Relaxed structures: Fm-3m Ag(111) on C2/c CaAl4O7(100)

13 cells of Ag(111) on 2 of CaAl4O7(100), with [13-4] along [01-1]; the film is strained by +4.5% and −1.7% in the plane and −0.8% along its normal. The learned potential PET-MAD placed the film on the substrate, for up to three pairs of terminations. DFT then relaxed up to 6 Å on each side of the interface, with the rest of the substrate held and the rest of the film rigid, and the same atoms of each slab alone.

The interface (Ag65Al48Ca12O84), relaxed in r2SCAN+rVV10:
209
Lattice="5.441 8.8619 0 -5.441 8.8619 0 0 0 43.2" pbc="T T F"
O -2.247 8.642 7.124
O 3.194 8.642 7.124
Ca -1.383 6.538 7.538
Ca -1.383 15.4 7.538
O -2.438 4.479 7.944
O -2.438 13.341 7.944
O -0.465 2.255 8.01
O -0.465 11.117 8.01
O 0.117 5.064 8.175
Al -1.223 9.635 8.196
Al 4.218 9.635 8.196
O 0.117 13.926 8.175
Al -3.555 8.493 8.386
Al 1.886 8.493 8.386
Al -0.992 3.763 8.597
Al -0.992 12.625 8.597
Al 1.705 5.212 8.802
O -3.212 6.866 8.813
O 2.229 6.866 8.813
O 0.091 8.486 8.843
Al 1.705 14.074 8.802
O 0.091 17.347 8.843
O -2.658 9.737 9.281
O 2.783 9.737 9.281
O -1.191 3.864 10.436
O -1.191 12.726 10.436
O 1.527 4.707 10.488
O 1.527 13.569 10.488
Al 0.106 8.076 10.732
Al 0.106 16.938 10.732
Al -2.609 9.658 11.018
Al 2.832 9.658 11.018
O -0.55 6.548 11.234
O -0.55 15.41 11.234
Al -0.035 4.893 11.342
Al -0.035 13.755 11.342
O -3.755 8.389 11.418
O 1.686 8.389 11.418
Al -2.703 12.707 11.415
Al 2.738 12.707 11.415
O -0.977 9.252 11.452
O 4.464 9.252 11.452
O -3.179 11.099 11.735
O 2.262 11.099 11.735
Ca 0.403 1.705 12.869
O 0.403 4.14 12.869
O -2.318 4.722 12.869
Ca -2.318 7.157 12.869
Ca 3.123 7.157 12.869
Ca 0.403 10.567 12.869
O 0.403 13.002 12.869
O -2.318 13.584 12.869
O -1.325 2.263 14.33
Al -1.837 3.909 14.347
Al 0.884 4.953 14.347
O -4.046 6.599 14.33
O 1.395 6.599 14.33
O -0.899 8.396 14.281
O 4.542 8.396 14.281
O -3.619 9.328 14.281
O 1.822 9.328 14.281
O -1.325 11.125 14.33
Al -1.837 12.771 14.347
Al 0.884 13.815 14.347
Al -4.726 8.095 14.875
Al 0.715 8.095 14.875
Al -2.005 9.628 14.875
Al 3.436 9.628 14.875
O 2.036 3.926 15.238
O -0.685 4.936 15.238
O 2.036 12.788 15.238
O -0.684 13.798 15.238
O -4.833 8.357 16.643
O 0.608 8.357 16.643
O -2.112 9.367 16.643
O 3.329 9.367 16.643
Al 1.929 3.664 17.006
Al -0.791 5.197 17.006
Al 1.929 12.526 17.006
Al -0.792 14.059 17.006
Al -0.96 8.34 17.535
Al 4.481 8.34 17.535
Al -3.681 9.384 17.535
Al 1.76 9.384 17.535
O 1.249 2.168 17.552
O -1.898 3.965 17.601
O 0.822 4.897 17.601
O -1.471 6.694 17.552
O 3.969 6.694 17.552
O 1.249 11.03 17.552
O -1.898 12.827 17.601
O 0.822 13.759 17.601
Ca -0.479 2.726 19.012
Ca -3.199 6.136 19.012
Ca 2.242 6.136 19.012
O -3.199 8.571 19.012
O 2.242 8.571 19.012
O -0.479 9.153 19.012
O 4.962 9.153 19.012
Ca -0.479 11.588 19.012
O -2.311 11.048 20.189
O 3.129 11.049 20.187
O 0.923 4.039 20.427
O -1.748 4.907 20.445
O 0.927 12.9 20.428
O -1.746 13.763 20.441
Al -0.06 8.4 20.543
Al -2.822 9.441 20.471
Al 2.621 9.442 20.47
Al -0.057 17.265 20.544
O 0.486 6.752 20.644
O 0.479 15.614 20.645
Al -2.887 12.504 20.874
Al 2.557 12.504 20.877
Al -0.17 5.219 21.128
Al -0.17 14.077 21.128
O -1.632 8.539 21.386
O 3.815 8.551 21.392
O -4.345 9.452 21.445
O 1.095 9.451 21.441
O -2.845 12.44 22.616
O 2.605 12.43 22.62
O -0.155 4.802 22.989
O -0.155 13.629 22.983
O -2.33 6.402 23.111
O 3.155 6.397 23.098
Al -1.809 8.052 23.085
Al 3.652 8.055 23.089
Al -4.523 9.549 23.28
Al 0.912 9.521 23.273
Al -1.928 4.797 23.576
Al -1.916 13.651 23.564
Al 1.135 3.667 23.66
O -0.215 8.25 23.664
Al 1.136 12.501 23.656
O -0.205 17.14 23.69
O 0.403 2.181 23.943
O 2.356 8.818 23.925
O -3.068 8.866 23.933
O 0.416 11.008 23.963
Ca 1.227 6.727 24.267
Ca 1.213 15.592 24.319
O 2.168 4.596 24.779
O 2.135 13.456 24.773
Ag -2.591 9.6 26.709
Ag 0.341 10.318 26.714
Ag 0.708 2.729 26.8
Ag -1.284 4.87 26.808
Ag 2.434 8.268 26.831
Ag 5.342 8.874 26.81
Ag 3.287 10.984 26.839
Ag -1.74 12.336 26.805
Ag -0.511 7.579 26.859
Ag 1.139 13.066 26.899
Ag -0.934 15.062 26.853
Ag 1.562 5.504 26.974
Ag -3.389 6.93 27.079
Ag -0.843 3.195 29.119
Ag 2.075 3.838 29.147
Ag 0.824 8.678 29.114
Ag 3.743 9.34 29.133
Ag -4.184 9.99 29.088
Ag -1.271 10.687 29.065
Ag 1.646 11.371 29.109
Ag -0.46 13.412 29.145
Ag -2.93 5.209 29.187
Ag -0.041 5.932 29.175
Ag 2.891 6.61 29.163
Ag -2.081 8.006 29.198
Ag 0.349 16.15 29.191
Ag -0.418 1.562 31.444
Ag 0.419 4.289 31.444
Ag -1.674 6.334 31.444
Ag 1.256 7.016 31.444
Ag 4.186 7.698 31.444
Ag -3.767 8.379 31.444
Ag -0.837 9.061 31.444
Ag 2.093 9.743 31.444
Ag -2.93 11.106 31.444
Ag 0 11.788 31.444
Ag 2.93 12.469 31.444
Ag -2.093 13.833 31.444
Ag 0.837 14.514 31.444
Ag 0.882 2.64 33.755
Ag -1.21 4.685 33.755
Ag 1.719 5.367 33.755
Ag -3.303 6.73 33.755
Ag -0.373 7.412 33.755
Ag 2.556 8.094 33.755
Ag -2.466 9.457 33.755
Ag 0.464 10.139 33.755
Ag 3.393 10.82 33.755
Ag -1.629 12.184 33.755
Ag 1.301 12.865 33.755
Ag -0.792 14.911 33.755
Ag 0.045 17.637 33.755
Ag -0.751 3.045 36.082
Ag 2.179 3.726 36.082
Ag -2.844 5.09 36.082
Ag 0.086 5.771 36.082
Ag 3.016 6.453 36.082
Ag -2.006 7.817 36.082
Ag 0.923 8.498 36.082
Ag 3.853 9.18 36.082
Ag -4.099 9.862 36.082
Ag -1.169 10.543 36.082
Ag 1.76 11.225 36.082
Ag -0.332 13.27 36.082
Ag 0.505 15.997 36.082

The strained slab of Fm-3m Ag(111) alone (Ag65), relaxed in r2SCAN+rVV10:
65
Lattice="5.441 8.8619 0 -5.441 8.8619 0 0 0 22.4" pbc="T T F"
Ag 0.781 2.782 6.609
Ag -1.312 4.827 6.609
Ag 1.618 5.508 6.609
Ag -3.405 6.872 6.609
Ag -0.474 7.554 6.61
Ag 2.455 8.235 6.609
Ag 5.384 8.918 6.609
Ag -2.567 9.599 6.609
Ag 0.363 10.28 6.609
Ag 3.292 10.962 6.609
Ag -1.73 12.325 6.609
Ag 1.2 13.007 6.609
Ag -0.892 15.052 6.609
Ag -0.84 3.181 8.904
Ag 2.09 3.862 8.904
Ag -2.933 5.226 8.904
Ag -0.003 5.907 8.904
Ag 2.927 6.589 8.904
Ag -2.095 7.952 8.904
Ag 0.835 8.634 8.904
Ag 3.764 9.316 8.904
Ag -4.188 9.997 8.904
Ag -1.258 10.679 8.904
Ag 1.671 11.361 8.904
Ag -0.421 13.406 8.904
Ag 0.415 16.133 8.904
Ag -0.388 1.541 11.204
Ag 0.448 4.268 11.204
Ag -1.644 6.313 11.204
Ag 1.286 6.995 11.204
Ag 4.215 7.676 11.204
Ag -3.737 8.358 11.204
Ag -0.807 9.04 11.204
Ag 2.123 9.722 11.204
Ag -2.9 11.085 11.204
Ag 0.03 11.767 11.204
Ag 2.96 12.448 11.204
Ag -2.063 13.812 11.204
Ag 0.867 14.493 11.204
Ag 0.912 2.619 13.515
Ag -1.181 4.664 13.515
Ag 1.749 5.346 13.515
Ag -3.273 6.709 13.515
Ag -0.343 7.391 13.515
Ag 2.586 8.072 13.515
Ag -5.366 8.754 13.515
Ag -2.436 9.436 13.515
Ag 0.494 10.117 13.515
Ag 3.423 10.799 13.515
Ag -1.599 12.162 13.515
Ag 1.331 12.844 13.515
Ag -0.762 14.889 13.515
Ag -0.721 3.024 15.842
Ag 2.209 3.705 15.842
Ag -2.814 5.069 15.842
Ag 0.116 5.75 15.842
Ag 3.046 6.432 15.842
Ag -1.977 7.795 15.842
Ag 0.953 8.477 15.842
Ag 3.883 9.159 15.842
Ag -4.069 9.84 15.842
Ag -1.139 10.522 15.842
Ag 1.79 11.204 15.842
Ag -0.302 13.249 15.842
Ag 0.535 15.976 15.842
